Relaxed crystal structures

Mg8Sc15GaO32 (R-3m), relaxed in r2SCAN0:
{"group": "R-3m", "cell": {"a": 12.304, "c": 14.981}, "sites": [["Mg", "6c", 0, 0, 0.1265], ["Mg", "18h", 0.1662, 0.8338, 0.4584], ["Sc", "9d", 0.5, 0, 0.5], ["Sc", "18f", 0.2498, 0, 0], ["Sc", "18h", 0.0831, 0.9169, 0.6637], ["Ga", "3b", 0, 0, 0.5], ["O", "6c", 0, 0, 0.2611], ["O", "18h", 0.0754, 0.9246, 0.4189], ["O", "18h", 0.0892, 0.9108, 0.9192], ["O", "18h", 0.1661, 0.8339, 0.0749], ["O", "36i", 0.0114, 0.2551, 0.7461]]}

Mg8Sc15IrO32 (R-3m), relaxed in r2SCAN0:
{"group": "R-3m", "cell": {"a": 12.34, "c": 14.921}, "sites": [["Mg", "6c", 0, 0, 0.1272], ["Mg", "18h", 0.1647, 0.8353, 0.2086], ["Sc", "9d", 0.5, 0, 0.5], ["Sc", "18f", 0.2496, 0, 0], ["Sc", "18h", 0.0832, 0.9168, 0.6615], ["Ir", "3b", 0, 0, 0.5], ["O", "6c", 0, 0, 0.2634], ["O", "18h", 0.0791, 0.9209, 0.4176], ["O", "18h", 0.089, 0.911, 0.9189], ["O", "18h", 0.1656, 0.8344, 0.0754], ["O", "36i", 0.0124, 0.2551, 0.7455]]}

Mg8Sc15SbO32 (R-3m), relaxed in r2SCAN0:
{"group": "R-3m", "cell": {"a": 12.353, "c": 15.206}, "sites": [["Mg", "6c", 0, 0, 0.1235], ["Mg", "18h", 0.165, 0.835, 0.2085], ["Sc", "9d", 0.5, 0, 0.5], ["Sc", "18f", 0.2502, 0, 0], ["Sc", "18h", 0.0837, 0.9163, 0.6697], ["Sb", "3b", 0, 0, 0.5], ["O", "6c", 0, 0, 0.2572], ["O", "18h", 0.0816, 0.9184, 0.4055], ["O", "18h", 0.0893, 0.9107, 0.9202], ["O", "18h", 0.1661, 0.8339, 0.5928], ["O", "36i", 0.0132, 0.2573, 0.7482]]}

TlMg8Sc15O32 (R-3m), no spin, relaxed in r2SCAN0:
{"group": "R-3m", "cell": {"a": 12.357, "c": 15.127}, "sites": [["Mg", "6c", 0, 0, 0.1244], ["Mg", "18h", 0.1649, 0.8351, 0.2085], ["Sc", "9d", 0.5, 0, 0.5], ["Sc", "18f", 0.2499, 0, 0], ["Sc", "18h", 0.0837, 0.9163, 0.6678], ["Tl", "3b", 0, 0, 0.5], ["O", "6c", 0, 0, 0.2589], ["O", "18h", 0.0817, 0.9183, 0.408], ["O", "18h", 0.0893, 0.9107, 0.9199], ["O", "18h", 0.1666, 0.8334, 0.5924], ["O", "36i", 0.0132, 0.2567, 0.7474]]}

BiMg8Sc15O32 (R-3m), relaxed in r2SCAN0:
{"group": "R-3m", "cell": {"a": 12.365, "c": 15.242}, "sites": [["Bi", "3a", 0, 0, 0], ["Mg", "6c", 0, 0, 0.377], ["Mg", "18h", 0.1646, 0.8354, 0.7089], ["Sc", "9e", 0.5, 0, 0], ["Sc", "18g", 0.2502, 0, 0.5], ["Sc", "18h", 0.0839, 0.9161, 0.1707], ["O", "6c", 0, 0, 0.2433], ["O", "18h", 0.083, 0.917, 0.903], ["O", "18h", 0.0894, 0.9106, 0.4204], ["O", "18h", 0.166, 0.834, 0.0928], ["O", "36i", 0.0137, 0.2577, 0.2485]]}

Mg8Sc15AlO32 (R-3m), relaxed in r2SCAN0:
{"group": "R-3m", "cell": {"a": 12.285, "c": 14.951}, "sites": [["Mg", "6c", 0, 0, 0.1269], ["Mg", "18h", 0.1653, 0.8347, 0.4583], ["Sc", "9d", 0.5, 0, 0.5], ["Sc", "18f", 0.2498, 0, 0], ["Sc", "18h", 0.0829, 0.9171, 0.6628], ["Al", "3b", 0, 0, 0.5], ["O", "6c", 0, 0, 0.2614], ["O", "18h", 0.0734, 0.9266, 0.4217], ["O", "18h", 0.0892, 0.9108, 0.919], ["O", "18h", 0.1661, 0.8339, 0.0751], ["O", "36i", 0.0108, 0.2547, 0.7458]]}

Mg8Sc15InO32 (R-3m), relaxed in r2SCAN0:
{"group": "R-3m", "cell": {"a": 12.337, "c": 15.095}, "sites": [["Mg", "6c", 0, 0, 0.1249], ["Mg", "18h", 0.1658, 0.8342, 0.2084], ["Sc", "9d", 0.5, 0, 0.5], ["Sc", "18f", 0.2499, 0, 0], ["Sc", "18h", 0.0836, 0.9164, 0.6669], ["In", "3b", 0, 0, 0.5], ["O", "6c", 0, 0, 0.2592], ["O", "18h", 0.0794, 0.9206, 0.4116], ["O", "18h", 0.0893, 0.9107, 0.9197], ["O", "18h", 0.1666, 0.8334, 0.0743], ["O", "36i", 0.0125, 0.2562, 0.7471]]}

Mg8Sc15RhO32 (R-3m), relaxed in r2SCAN0:
{"group": "R-3m", "cell": {"a": 12.327, "c": 14.947}, "sites": [["Mg", "6c", 0, 0, 0.1269], ["Mg", "18h", 0.1655, 0.8345, 0.2083], ["Sc", "9d", 0.5, 0, 0.5], ["Sc", "18f", 0.2497, 0, 0], ["Sc", "18h", 0.0832, 0.9168, 0.6624], ["Rh", "3b", 0, 0, 0.5], ["O", "6c", 0, 0, 0.2625], ["O", "18h", 0.0779, 0.9221, 0.4175], ["O", "18h", 0.0891, 0.9109, 0.919], ["O", "18h", 0.1658, 0.8342, 0.0752], ["O", "36i", 0.012, 0.2552, 0.7458]]}

BiMg8Sc15O32 (R-3m), no spin, relaxed in r2SCAN0:
{"group": "R-3m", "cell": {"a": 12.365, "c": 15.242}, "sites": [["Bi", "3a", 0, 0, 0], ["Mg", "6c", 0, 0, 0.377], ["Mg", "18h", 0.1646, 0.8354, 0.7089], ["Sc", "9e", 0.5, 0, 0], ["Sc", "18g", 0.2502, 0, 0.5], ["Sc", "18h", 0.0839, 0.9161, 0.1707], ["O", "6c", 0, 0, 0.2433], ["O", "18h", 0.083, 0.917, 0.903], ["O", "18h", 0.0894, 0.9106, 0.4204], ["O", "18h", 0.166, 0.834, 0.0928], ["O", "36i", 0.0137, 0.2577, 0.2485]]}
